Relaxed structures: Fm-3m ZrN(100) on P63/mmc Er(0001)

8 cells of ZrN(100) on 7 of Er(0001), with [01-1] along [1-100]; the film is strained by −3.6% and −4.6% in the plane and +1.3% along its normal. The learned potential PET-MAD placed the film on the substrate, for up to three pairs of terminations. DFT then relaxed up to 6 Å on each side of the interface, with the rest of the substrate held and the rest of the film rigid, and the same atoms of each slab alone.

The interface (35 Er, 48 N and 48 Zr atoms), relaxed in r2SCAN+rVV10:
131
Lattice="0 6.1808 0 -12.4897 -3.0904 0 0 0 40.32" pbc="T T F"
Er -10.705 -2.074 7.224
Er -8.921 1.017 7.224
Er -5.352 1.017 7.224
Er -1.784 1.017 7.224
Er -7.136 4.107 7.224
Er -3.568 4.107 7.224
Er 0 4.107 7.224
Er -8.921 -1.033 9.997
Er -5.352 -1.033 9.997
Er -10.705 2.058 9.997
Er -7.136 2.058 9.997
Er -3.568 2.058 9.997
Er 0.001 2.057 9.997
Er -1.784 5.148 9.997
Er -10.705 -2.06 12.885
Er -8.921 1.03 12.885
Er -5.353 1.03 12.885
Er -1.784 1.03 12.885
Er -7.137 4.12 12.885
Er -3.568 4.121 12.885
Er 0 4.12 12.885
Er -9.022 -0.973 15.644
Er -7.123 2.031 15.641
Er -3.575 2.034 15.644
Er -1.681 5.213 15.634
Er -10.611 2.141 15.661
Er -0.094 2.143 15.667
Er -5.35 -1.084 15.87
Er -11.223 -2.179 18.629
Er -11.937 0.911 18.629
Er -8.662 0.862 18.635
Er -2.013 0.861 18.634
Er -5.34 1.021 18.624
Er -7.864 3.946 18.611
Er -2.809 3.947 18.607
N -5.339 0.895 21.124
N -11.556 -2.199 21.197
Zr -10.012 -0.657 21.197
Zr -6.882 -0.652 21.241
Zr -3.798 -0.653 21.239
N -11.611 0.893 21.196
N -8.471 0.887 21.221
N -2.205 0.887 21.221
Zr -10.012 2.436 21.197
Zr -0.664 2.437 21.196
N -8.415 3.979 21.186
N -2.263 3.979 21.183
Zr -0.666 5.524 21.197
Zr -6.891 2.428 21.267
Zr -3.784 2.427 21.264
N -5.339 3.978 21.286
Zr -11.581 -2.197 23.526
N -10.024 -0.653 23.522
N -6.904 -0.651 23.529
N -3.772 -0.652 23.53
Zr -11.586 0.892 23.526
Zr -5.338 0.891 23.548
N -10.024 2.436 23.521
N -6.904 2.435 23.542
N -3.773 2.435 23.541
N -0.653 2.436 23.523
Zr -8.459 3.984 23.527
Zr -2.218 3.983 23.526
N -0.652 5.529 23.519
Zr -8.47 0.89 23.558
Zr -2.207 0.89 23.557
Zr -5.339 3.981 23.598
N -11.584 -2.198 25.884
Zr -10.022 -0.653 25.884
Zr -6.9 -0.653 25.884
Zr -3.777 -0.653 25.884
N -11.584 0.892 25.884
N -8.461 0.893 25.884
N -5.339 0.892 25.884
N -2.216 0.892 25.884
Zr -10.022 2.438 25.884
Zr -6.9 2.438 25.884
Zr -3.777 2.438 25.884
Zr -0.655 2.438 25.884
N -8.461 3.983 25.884
N -5.339 3.983 25.884
N -2.216 3.983 25.884
Zr -0.655 5.528 25.884
Zr -11.584 -2.198 28.204
N -10.022 -0.653 28.204
N -6.9 -0.653 28.204
N -3.777 -0.653 28.204
Zr -11.584 0.892 28.204
Zr -8.461 0.893 28.204
Zr -5.339 0.892 28.204
Zr -2.216 0.892 28.204
N -10.022 2.438 28.204
N -6.9 2.438 28.204
N -3.777 2.438 28.204
N -0.655 2.438 28.204
Zr -8.461 3.983 28.204
Zr -5.339 3.983 28.204
Zr -2.216 3.983 28.204
N -0.655 5.528 28.204
N -11.583 -2.199 30.544
Zr -10.024 -0.654 30.506
Zr -6.901 -0.654 30.506
Zr -3.779 -0.654 30.506
N -11.583 0.891 30.544
N -8.46 0.891 30.544
N -5.338 0.891 30.544
N -2.216 0.891 30.544
Zr -10.024 2.436 30.506
Zr -6.901 2.436 30.506
Zr -3.779 2.436 30.506
Zr -0.656 2.436 30.506
N -8.46 3.982 30.544
N -5.338 3.982 30.544
N -2.216 3.982 30.544
Zr -0.656 5.527 30.506
Zr -11.583 -2.198 32.73
Zr -11.583 0.893 32.73
Zr -8.461 0.893 32.73
Zr -5.338 0.892 32.73
Zr -2.216 0.893 32.73
Zr -8.461 3.983 32.73
Zr -5.338 3.983 32.73
Zr -2.216 3.983 32.73
N -10.02 -0.652 32.971
N -6.897 -0.652 32.971
N -3.775 -0.652 32.971
N -10.02 2.439 32.971
N -6.897 2.439 32.971
N -3.775 2.439 32.971
N -0.652 2.439 32.971
N -0.652 5.529 32.971

The strained slab of Fm-3m ZrN(100) alone (48 N and 48 Zr atoms), relaxed in r2SCAN+rVV10:
96
Lattice="0 6.1808 0 -12.4897 -3.0904 0 0 0 25.6" pbc="T T F"
N -11.585 -2.19 6.89
N -11.585 0.9 6.89
N -8.462 0.9 6.89
N -5.34 0.9 6.89
N -2.217 0.9 6.89
N -8.462 3.991 6.89
N -5.34 3.991 6.89
N -2.217 3.991 6.89
Zr -10.023 -0.645 7.099
Zr -6.901 -0.645 7.099
Zr -3.779 -0.645 7.099
Zr -10.023 2.446 7.099
Zr -6.901 2.446 7.099
Zr -3.779 2.446 7.099
Zr -0.656 2.446 7.099
Zr -0.656 5.536 7.099
Zr -11.585 -2.19 9.318
N -10.024 -0.645 9.316
N -6.901 -0.645 9.316
N -3.779 -0.645 9.316
Zr -11.585 0.9 9.318
Zr -8.462 0.9 9.318
Zr -5.34 0.9 9.318
Zr -2.217 0.9 9.318
N -10.024 2.446 9.316
N -6.901 2.446 9.316
N -3.779 2.446 9.316
N -0.656 2.446 9.316
Zr -8.462 3.991 9.318
Zr -5.34 3.991 9.318
Zr -2.217 3.991 9.318
N -0.656 5.536 9.316
N -11.585 -2.19 11.64
Zr -10.024 -0.645 11.64
Zr -6.901 -0.645 11.64
Zr -3.779 -0.645 11.64
N -11.585 0.9 11.64
N -8.463 0.9 11.64
N -5.34 0.9 11.64
N -2.218 0.9 11.64
Zr -10.024 2.445 11.64
Zr -6.901 2.445 11.64
Zr -3.779 2.445 11.64
Zr -0.657 2.445 11.64
N -8.463 3.991 11.64
N -5.34 3.991 11.64
N -2.218 3.991 11.64
Zr -0.657 5.536 11.64
Zr -11.585 -2.19 13.96
N -10.024 -0.645 13.96
N -6.901 -0.645 13.96
N -3.779 -0.645 13.96
Zr -11.585 0.9 13.96
Zr -8.463 0.9 13.96
Zr -5.34 0.9 13.96
Zr -2.218 0.9 13.96
N -10.024 2.445 13.96
N -6.901 2.445 13.96
N -3.779 2.445 13.96
N -0.657 2.445 13.96
Zr -8.463 3.991 13.96
Zr -5.34 3.991 13.96
Zr -2.218 3.991 13.96
N -0.657 5.536 13.96
N -11.584 -2.192 16.3
Zr -10.025 -0.647 16.262
Zr -6.903 -0.647 16.262
Zr -3.78 -0.647 16.262
N -11.584 0.899 16.3
N -8.462 0.899 16.3
N -5.339 0.899 16.3
N -2.217 0.899 16.3
Zr -10.025 2.444 16.262
Zr -6.903 2.444 16.262
Zr -3.78 2.444 16.262
Zr -0.658 2.444 16.262
N -8.462 3.989 16.3
N -5.339 3.989 16.3
N -2.217 3.989 16.3
Zr -0.658 5.534 16.262
Zr -11.584 -2.19 18.486
Zr -11.584 0.9 18.486
Zr -8.462 0.9 18.486
Zr -5.34 0.9 18.486
Zr -2.217 0.9 18.486
Zr -8.462 3.991 18.486
Zr -5.34 3.991 18.486
Zr -2.217 3.99 18.486
N -10.021 -0.644 18.728
N -6.899 -0.644 18.728
N -3.777 -0.644 18.728
N -10.021 2.446 18.728
N -6.899 2.446 18.728
N -3.777 2.446 18.728
N -0.654 2.446 18.728
N -0.654 5.537 18.728
